Relaxed surfaces of Ca5Si2N6 (C2/c)

Miller indices refer to the conventional cell with roughly a = 9.8 Å, b = 6.0 Å, c = 12.7 Å, beta = 100.3°. A slab's termination, or an adsorbate's site, needn't be the most stable one. Unless it was free, the lattice is the bulk crystal's, which may come from another functional.

A (11-1) slab (30 Ca, 36 N and 12 Si atoms), relaxed in r2SCAN+rVV10:
78
Lattice="5.7298 0 0 0.6527 13.0632 0 0 0 29.8766" pbc="T T F"
Ca 2.926 3.491 7.462
N 1.051 2.243 7.911
Ca 5.095 0.497 8.538
N 3.817 5.211 8.702
Ca 2.044 6.915 8.888
N 5.32 7.857 9.123
Si 1.949 1.495 9.177
N 3.55 2.121 9.271
Ca 5.462 3.444 9.349
N 2.392 12.824 9.326
Ca 0.711 10.007 9.426
Si 4.865 6.23 9.634
N 2.665 9.111 9.953
N 0.591 5.467 10.242
Si 4.184 8.411 10.402
Ca 2.531 4.189 10.666
Ca 3.673 11.243 10.656
N 5.726 12.426 10.693
N 1.046 1.848 10.779
Si 0.917 0.063 10.879
N 3.809 6.788 11.051
N 5.144 9.421 11.414
Ca 3.84 1.218 11.633
Ca 1.394 7.777 11.665
N 2.453 12.586 12.266
Ca 5.191 5.214 12.362
Ca 0.642 10.962 12.58
N 3.443 3.529 12.705
Ca 1.336 1.835 13.344
Ca 4.393 8.42 13.457
N 0.604 6.741 13.664
N 1.984 9.284 13.842
Si 4.346 3.025 14.1
N 4.334 1.251 14.232
N 5.893 3.733 14.23
Ca 2.143 4.899 14.203
Ca 3.379 11.926 14.293
Si 1.624 7.723 14.625
N 5.318 10.71 14.742
N 3.095 6.96 15.134
Si 1.059 9.948 15.252
N 1.867 0.873 15.647
N 3.427 3.356 15.645
Ca 5.034 5.745 15.584
Ca 6.27 12.771 15.674
Si 3.414 1.582 15.777
N 0.699 8.386 16.035
N 2.079 10.929 16.212
Ca 4.02 9.25 16.42
Ca 0.694 2.772 16.533
N 4.318 1.078 17.172
Ca 2.041 6.708 17.297
Ca 3.222 12.456 17.514
N 5.96 5.085 17.611
Ca 3.92 3.389 18.244
Ca 1.289 9.893 18.212
N 3.269 8.249 18.463
N 4.604 10.882 18.825
Si 1.113 4.544 18.997
N 0.984 2.759 19.098
Ca 5.229 0.418 19.21
N 2.687 5.244 19.184
Ca 4.74 6.427 19.221
Si 4.229 9.259 19.474
N 2.092 12.203 19.635
N 5.748 8.559 19.924
Si 3.548 11.44 20.242
Ca 2.298 1.163 20.527
Ca 1.973 7.663 20.451
N 4.21 2.486 20.606
N 0.291 4.846 20.55
Si 5.811 3.112 20.7
N 3.093 9.813 20.753
Ca 0.639 10.756 20.988
N 4.596 12.459 21.174
Ca 2.665 4.11 21.338
N 0.979 2.364 21.965
Ca 4.834 1.116 22.415

A (11-2) slab (30 Ca, 36 N and 12 Si atoms), relaxed in r2SCAN+rVV10:
78
Lattice="5.7298 0 0 -2.4903 15.3917 0 0 0 26.7526" pbc="T T F"
Ca 3.218 13.018 7.73
Ca -0.14 5.445 7.94
N 0.383 3.038 8.053
Ca -1.096 9.798 8.139
N 2.134 10.905 8.132
N 5.241 0.201 8.167
Si 0.66 1.423 8.385
N -0.487 12.452 8.498
Ca 3.838 2.611 8.565
N 0.653 8.201 8.554
Ca 0.6 14.634 8.626
N 3.534 4.931 8.874
Si 1.683 9.477 9.085
Si 0.997 11.828 9.167
N 1.918 1.086 9.52
Ca 2.221 6.714 9.676
N 1.968 13.103 9.842
N 3.142 8.961 9.913
Ca 1.466 3.603 10.145
N 0.585 10.478 10.247
N 0.217 5.568 10.274
Si 4.371 4.891 10.385
Ca -1.78 11.525 10.501
Ca -2.387 14.846 10.463
Ca -0.624 7.877 10.674
N 4.29 3.234 11.067
N 3.409 5.684 11.694
Ca 2.782 1.068 11.805
Ca 2.02 9.422 11.987
Ca 1.251 12.841 12.102
N -1.1 13.813 12.23
Si 3.427 4.056 12.424
N 4.711 0.032 12.568
N 1.879 3.344 12.555
Ca 0.756 5.481 12.707
N 3.177 11.321 12.748
Ca -0.099 2.28 12.935
N 0.277 7.956 12.862
Si -1.536 12.535 13.399
Si -2.067 14.863 13.353
Ca -1.013 9.726 13.818
N 4.34 4.05 13.891
N 1.44 0.686 14.005
Ca 3.861 6.525 14.046
N 2.738 8.662 14.197
N -0.094 11.974 14.185
Si 1.19 7.95 14.329
N 3.227 13.585 14.522
Ca 0.876 14.557 14.651
Ca 2.597 2.584 14.766
Ca 1.836 10.938 14.948
N 1.208 6.322 15.059
N 0.327 8.772 15.685
Ca -0.489 4.129 16.078
Ca 0.668 0.481 16.252
Ca -1.216 12.552 16.289
Si 0.246 7.115 16.368
N 4.032 1.528 16.505
N 4.4 6.438 16.479
Ca 3.151 8.403 16.608
N 1.475 3.045 16.839
N 0.159 14.295 16.911
Ca 2.396 5.293 17.076
N 2.699 10.92 17.233
Si 3.62 0.178 17.585
Si 2.934 2.529 17.668
N 1.084 7.075 17.879
Ca 1.527 12.764 18.126
N 3.964 3.805 18.199
Ca 0.779 9.395 18.188
N 2.614 14.946 18.255
Si 3.957 10.583 18.368
N 2.483 1.101 18.621
Ca -0.017 2.208 18.613
N -0.624 11.805 18.586
N 4.234 8.969 18.699
Ca -0.973 6.561 18.812
Ca -1.091 14.38 19.022

A (110) slab (30 Ca, 36 N and 12 Si atoms), relaxed in r2SCAN+rVV10:
78
Lattice="5.7298 0 0 -1.934 12.5166 0 0 0 29.1736" pbc="T T F"
Ca 4.191 9.432 7.604
N 0.169 8.074 7.715
Ca 4.972 0.135 7.979
N 0.91 1.792 8.038
Si 1.488 7.077 7.997
Ca 2.436 3.482 8.086
N 1.23 5.45 8.24
N -0.22 11.539 8.422
Ca 4.64 6.153 8.628
N 2.853 7.797 8.674
Si 1.892 0.722 8.925
Ca 1.21 9.707 9.092
N 3.461 1.282 9.295
N 3.163 10.723 9.594
Ca -0.39 2.533 9.776
N 3.759 4.314 9.989
Si -1.005 11.298 10.019
N 1.019 0.449 10.586
Ca 1.865 5.782 10.566
Ca 3.837 8.615 10.683
N -0.113 10.248 11.063
N -0.63 6.599 11.19
Ca 1.951 12.107 11.152
Ca 2.432 2.56 11.332
Si 4.753 4.853 11.288
N 0.506 3.966 11.529
N 2.738 7.593 12.569
Ca 0.8 8.863 12.665
N 3.784 4.923 12.827
Si 4.19 6.656 12.758
N 3.42 1.259 13.009
Ca -0.599 11.97 12.951
Ca 5.164 2.942 13.371
N 2.421 11.096 13.533
Ca 1.419 5.59 13.613
N -0.522 7.168 14.036
Si 4.334 0.265 14.101
Ca 3.695 9.098 14.254
N 0.149 0.875 14.497
N -0.053 10.184 14.676
Ca 2.131 1.962 14.919
N 0.619 3.892 15.138
Si 1.492 10.795 15.073
Ca 4.407 5.47 15.561
N 1.471 12.48 15.641
Ca 0.663 8.118 15.802
N 2.406 9.8 16.165
Ca -1.238 11.607 16.223
N 2.042 6.136 16.347
Si 1.637 4.404 16.416
Ca 5.026 2.196 16.508
N 3.088 3.467 16.604
N -0.41 7.093 17.645
Ca 3.395 8.499 17.842
Si 1.073 6.207 17.886
N 0.726 4.46 17.983
Ca 1.942 11.469 18.022
N 0.209 0.811 18.111
Ca 1.989 2.444 18.491
Ca 3.961 5.278 18.607
N -0.922 10.61 18.587
N 2.067 6.746 19.184
Si -0.833 12.278 19.154
Ca 0.487 8.527 19.397
N 2.663 0.336 19.579
N 2.365 9.777 19.879
Ca 4.616 1.352 20.081
Si 3.934 10.338 20.249
N 2.974 3.262 20.499
Ca 1.186 4.907 20.545
N -1.618 12.037 20.751
N 4.596 5.61 20.933
Ca 3.391 7.578 21.088
N -0.814 9.268 21.136
Si 4.339 3.983 21.177
Ca 0.854 10.924 21.195
N -0.072 2.985 21.459
Ca 1.635 1.627 21.57

A (112) slab (30 Ca, 36 N and 12 Si atoms), relaxed in r2SCAN+rVV10:
78
Lattice="5.7298 0 0 -1.3777 16.8978 0 0 0 26.3282" pbc="T T F"
Ca 3.498 4.875 7.613
Ca 2.788 15.728 8.043
N 4.076 6.969 8.083
Ca 4.258 11.699 8.176
N 0.484 15.194 8.255
Ca 1.777 7.394 8.606
N 3.658 13.765 8.632
N 1.442 5.012 8.666
Si 4.441 8.436 8.783
N 3.283 9.643 8.956
Si -0.471 14.057 9.187
Ca 0.215 3.028 9.358
N 0.952 0.883 9.598
N 0.245 12.498 9.552
Si 0.422 16.275 9.606
N 3.874 3.997 9.773
N 0.061 8.499 9.803
Ca 1.424 10.676 9.994
Si 2.339 4.764 10.12
N 2.035 16.475 10.201
Ca 5.049 6.061 10.268
Ca 2.879 1.89 10.499
Ca 2.271 13.926 10.459
N -0.372 15.047 10.74
N 2.545 6.213 11.1
Ca 4.318 9.943 11.25
Ca 5.326 0.054 11.277
N 1.348 3.846 11.34
Ca 1.255 8.1 11.903
N 2.944 11.826 11.893
Ca -0.179 12.922 11.946
N 0.546 10.359 12.285
Si 1.622 5.297 12.368
N 3.799 1.624 12.603
Ca 4.551 3.972 12.622
Ca 1.028 16.256 12.553
N 0.134 6.124 12.716
Si 2.089 10.621 12.966
N 3.03 9.188 13.146
N 1.975 14.247 13.182
Si 2.915 12.814 13.362
N 0.518 0.413 13.612
Ca 1.831 2.565 13.707
N 2.583 4.914 13.725
Ca 3.977 7.179 13.776
Si 4.761 1.241 13.96
N 4.459 13.076 14.043
Ca -0.546 10.513 14.382
N 2.061 11.609 14.435
Ca 3.75 15.335 14.425
N 5.035 2.691 14.988
Ca 1.057 6.483 15.051
Ca 0.687 13.492 15.078
N 3.837 0.324 15.228
N -0.353 8.388 15.589
Ca 3.503 4.647 15.829
Ca 2.733 9.509 15.869
Ca 1.334 0.477 16.06
N 2.969 6.96 16.127
Si 4.044 1.773 16.208
Ca 3.581 12.759 16.334
N -0.786 14.936 16.525
N 2.508 2.54 16.555
N -0.299 5.655 16.73
Si 4.583 7.16 16.722
N 4.76 10.937 16.776
Ca 0.438 3.509 16.97
Si -0.254 9.378 17.142
N 1.722 13.792 17.372
Si 0.563 14.999 17.545
N 4.941 1.525 17.662
N 1.347 9.67 17.696
Ca 3.227 16.041 17.722
N 4.521 8.242 18.073
Ca 0.747 11.736 18.152
N 0.929 16.466 18.245
Ca 2.217 7.707 18.285
Ca 2.885 1.662 18.716

A (001) slab (20 Ca, 24 N and 8 Si atoms), relaxed in r2SCAN+rVV10:
52
Lattice="6.0015 0 0 0 9.7623 0 0 0 27.48" pbc="T T F"
Ca 5.63 1.471 8.023
Ca 5.237 7.775 7.955
Ca 2.661 3.501 8.133
N 3.431 1.509 8.8
N 0.444 3.271 8.867
N 3.259 8.218 8.877
N 0.055 6.205 9.151
Si 3.74 9.712 9.51
Si 0.726 4.763 9.704
N 5.626 9.667 9.724
N 2.549 4.819 9.942
Ca 1.422 7.779 10.347
Ca 4.252 6.486 10.618
Ca 1.606 1.645 10.697
Ca 4.65 2.858 10.812
N 3.411 0.053 11.265
N 0.394 4.47 11.46
Si 5.181 9.554 11.481
Si 2.194 4.591 11.639
N 5.597 8.045 12.149
N 2.78 3.12 12.29
N 5.799 1.153 12.393
N 2.683 5.99 12.537
Ca 0.428 6.165 13.222
Ca 3.548 1.262 13.414
Ca 0.69 2.899 13.673
Ca 3.691 7.658 13.807
Ca 0.547 9.295 14.066
Ca 3.429 4.392 14.258
N 5.683 4.567 14.943
N 2.798 9.404 15.087
N 5.78 7.437 15.19
N 2.597 2.512 15.331
Si 5.195 5.966 15.841
Si 2.18 1.002 15.999
N 3.395 6.087 16.02
N 0.41 0.741 16.215
Ca 1.649 7.699 16.668
Ca 4.607 8.911 16.783
Ca 1.251 4.07 16.862
Ca 4.423 2.778 17.133
N 5.549 5.737 17.538
N 2.626 0.89 17.756
Si 3.727 5.794 17.776
Si 0.739 0.845 17.97
N 3.056 4.352 18.329
N 0.258 2.339 18.603
N 3.444 7.285 18.613
N 0.43 9.048 18.68
Ca 5.662 7.056 19.347
Ca 2.236 2.782 19.525
Ca 2.629 9.086 19.457

A (11-1) slab (50 Ca, 60 N and 20 Si atoms), relaxed in r2SCAN+rVV10 with the first 52 atoms held:
130
Lattice="5.7298 0 0 0.6527 13.0632 0 0 0 39.6297" pbc="T T F"
N 3.109 6.965 15.124
Si 1.039 9.937 15.285
N 1.88 0.857 15.635
N 3.403 3.346 15.647
Ca 5.063 5.771 15.578
Ca 6.269 12.768 15.666
Si 3.426 1.572 15.766
N 0.674 8.352 16.005
N 2.04 10.918 16.263
Ca 3.992 9.291 16.427
Ca 0.736 2.791 16.527
N 4.335 1.075 17.161
Ca 2.048 6.74 17.263
Ca 3.222 12.466 17.49
N 0.282 5.068 17.592
Ca 3.881 3.352 18.226
Ca 1.278 9.915 18.326
N 3.23 8.288 18.49
N 4.596 10.854 18.748
Si 1.191 4.571 18.988
N 1.214 2.797 19.106
N 2.738 5.285 19.118
Ca 4.731 6.438 19.087
Ca 5.284 0.372 19.175
Si 4.231 9.269 19.468
N 2.161 12.241 19.629
N 5.696 8.501 20.001
Si 3.625 11.472 20.162
Ca 2.473 1.241 20.542
N 4.466 2.393 20.511
N 0.26 4.882 20.524
Ca 1.92 7.306 20.455
Si 0.283 3.107 20.642
N 3.261 9.887 20.881
N 4.626 12.453 21.139
Ca 0.849 10.826 21.304
Ca 3.323 4.326 21.404
N 1.192 2.61 22.037
Ca 4.635 8.275 22.14
Ca 5.156 0.939 22.367
N 2.869 6.604 22.469
Ca 0.738 4.887 23.102
Ca 3.865 11.451 23.203
N 5.817 9.824 23.367
N 1.452 12.39 23.625
Si 3.778 6.107 23.864
N 3.801 4.332 23.983
N 5.324 6.821 23.995
Ca 1.588 7.973 23.964
Ca 2.141 1.907 24.052
Si 1.088 10.805 24.344
N 4.095 0.713 24.506
Ca 2.929 3.483 7.463
N 1.057 2.236 7.915
Ca 5.096 0.495 8.55
N 3.83 5.21 8.687
Ca 2.059 6.915 8.876
N 5.333 7.859 9.123
Si 1.951 1.491 9.184
N 3.551 2.121 9.282
Ca 5.469 3.441 9.349
N 2.396 12.819 9.334
Ca 0.72 10.012 9.432
Si 4.876 6.228 9.623
N 2.677 9.111 9.95
N 0.601 5.466 10.234
Si 4.194 8.407 10.404
Ca 2.545 4.201 10.663
Ca 3.678 11.241 10.661
N 5.728 12.417 10.699
N 1.036 1.842 10.781
Si 0.918 0.058 10.885
N 3.81 6.778 11.034
N 5.153 9.413 11.42
Ca 3.849 1.22 11.644
Ca 1.4 7.766 11.64
N 2.451 12.582 12.273
Ca 5.198 5.216 12.357
Ca 0.642 10.958 12.591
N 3.447 3.534 12.706
Ca 1.328 1.834 13.347
Ca 4.416 8.429 13.476
N 0.63 6.745 13.636
N 1.998 9.311 13.871
Si 4.345 3.034 14.106
N 4.352 1.258 14.224
N 5.89 3.748 14.241
Ca 2.151 4.901 14.201
Ca 3.356 11.894 14.293
Si 1.64 7.729 14.604
N 5.304 10.702 14.752
N 2.552 10.039 24.878
Si 6.217 13.012 25.026
Ca 4.5 8.848 25.337
Ca 5.053 2.777 25.428
N 1.314 3.931 25.389
N 2.852 6.42 25.406
Si 2.859 4.644 25.523
N 5.859 11.431 25.759
N 0.844 0.933 25.994
Ca 3.44 12.312 26.153
Ca 5.876 5.845 26.283
N 3.757 4.144 26.924
Ca 1.485 9.783 27.038
Ca 2.006 2.462 27.272
N 5.406 8.16 27.357
Ca 3.355 6.458 27.986
Ca 0.727 12.975 27.99
N 2.704 11.329 28.209
N 3.394 0.9 28.596
Si 0.556 7.621 28.745
N 0.438 5.836 28.849
N 2.129 8.324 28.93
Ca 4.659 3.478 28.966
Ca 4.178 9.501 28.968
Si 3.663 12.334 29.226
N 0.873 2.212 29.395
N 5.18 11.63 29.679
Si 2.328 1.45 30.006
Ca 1.407 10.729 30.198
Ca 1.734 4.238 30.28
N 3.653 5.557 30.348
N 5.461 7.922 30.296
Si 5.252 6.187 30.445
N 2.523 12.882 30.506
Ca 5.145 0.763 30.754
N 3.373 2.468 30.943
Ca 2.108 7.183 31.08
N 0.418 5.443 31.715
Ca 4.274 4.195 32.166

A (11-2) slab (50 Ca, 60 N and 20 Si atoms), relaxed in r2SCAN+rVV10 with the first 50 atoms held:
130
Lattice="5.7298 0 0 -2.4903 15.3917 0 0 0 35.0302" pbc="T T F"
N 4.335 4.041 13.804
Ca -0.999 9.738 13.932
N 1.387 0.702 13.973
Ca 3.881 6.538 14.093
N -0.034 11.984 14.145
N 2.738 8.655 14.327
Si 1.191 7.936 14.429
N 3.261 13.578 14.541
Ca 2.569 2.56 14.646
Ca 0.849 14.603 14.644
Ca 1.92 10.995 14.954
N 1.214 6.291 15.104
N 0.26 8.717 15.788
Ca -0.446 4.013 15.937
Ca 0.625 0.405 16.247
Ca -1.095 12.448 16.245
N 3.943 1.429 16.35
Si 0.283 7.072 16.462
N 4.466 6.353 16.564
N 1.508 3.024 16.746
Ca 3.323 8.47 16.798
N 0.087 14.306 16.919
Ca 2.473 5.27 16.959
N 2.869 10.967 17.087
Si 3.579 0.154 17.535
Si 2.973 2.464 17.495
N 1.192 7.043 17.943
N 3.974 3.704 18.112
Ca 1.588 12.74 18.071
Ca 0.738 9.54 18.232
N 2.553 14.986 18.284
N -0.406 11.656 18.466
Si 3.778 10.937 18.568
N 2.608 1.188 18.68
Ca 0.196 2.213 18.783
Ca -0.574 5.561 18.785
Ca -1.223 13.997 19.093
N 3.801 9.292 19.243
N 2.847 11.719 19.926
Ca 2.141 7.014 20.076
Ca 3.982 0.058 20.384
Ca 3.212 3.406 20.386
N 0.8 4.431 20.489
Si 2.87 10.074 20.601
N 1.323 9.355 20.703
N 4.095 6.025 20.885
Ca 0.18 11.471 20.937
N 5.164 1.916 21.057
Ca -0.67 8.271 21.098
N -0.274 13.968 21.226
Ca 3.216 12.999 7.733
Ca -0.126 5.484 7.922
N 0.386 3.042 8.025
N 5.228 0.206 8.149
N 2.138 10.899 8.15
Ca -1.096 9.796 8.155
Si 0.651 1.426 8.362
Ca 3.838 2.631 8.528
N -0.489 12.436 8.502
N 0.654 8.212 8.575
Ca 0.596 14.631 8.607
N 3.545 4.966 8.831
Si 1.685 9.483 9.118
Si 0.997 11.826 9.178
N 1.908 1.083 9.496
Ca 2.23 6.731 9.664
N 1.963 13.108 9.837
N 3.144 8.967 9.948
Ca 1.476 3.62 10.097
Si 4.373 4.914 10.346
N 0.222 5.584 10.264
N 0.596 10.483 10.276
Ca -2.396 14.838 10.442
Ca -1.775 11.511 10.52
Ca -0.617 7.902 10.718
N 4.257 3.247 11
N 3.404 5.706 11.66
Ca 2.756 1.039 11.76
Ca 2.032 9.409 12.054
Ca 1.261 12.835 12.107
N -1.112 13.815 12.215
Si 3.408 4.07 12.357
N 1.858 3.357 12.494
N 4.678 0.004 12.551
Ca 0.764 5.504 12.69
Ca -0.121 2.269 12.837
N 3.214 11.302 12.772
N 0.282 7.964 12.943
Si -2.092 14.851 13.342
Si -1.503 12.536 13.394
Si -0.166 5.473 21.636
Si 0.423 3.158 21.688
N 3.779 10.046 22.087
Ca 0.943 0.348 22.193
N 0.847 6.707 22.258
Ca 3.297 12.506 22.34
N 1.874 2.613 22.479
N 2.202 14.652 22.536
Si 0.653 13.939 22.673
N -0.557 4.195 22.815
Ca 2.8 5.174 22.923
Ca 2.029 8.6 22.976
Ca 3.795 1.578 23.271
N 0.656 12.303 23.37
N -0.197 14.762 24.03
Ca -1.052 10.108 24.312
Ca 0.107 6.499 24.51
Ca 0.727 3.172 24.588
Si -0.313 13.095 24.684
N 3.465 7.526 24.755
N -1.891 12.425 24.766
Ca 2.584 14.39 24.933
N 0.917 9.042 25.082
N 2.097 4.902 25.193
Ca 1.83 11.278 25.366
N 4.643 1.535 25.534
Si 3.064 6.183 25.852
Si 2.375 8.526 25.912
N 0.516 13.044 26.2
Ca 3.465 3.379 26.423
N 4.55 5.574 26.528
N 3.407 9.797 26.455
Ca 0.222 15.379 26.502
Si 0.17 1.192 26.668
N 1.323 2.412 26.881
N 1.923 7.111 26.88
Ca -0.573 8.214 26.875
N -2.055 14.967 27.006
Ca -1.543 12.525 27.108
Ca 0.845 5.01 27.298
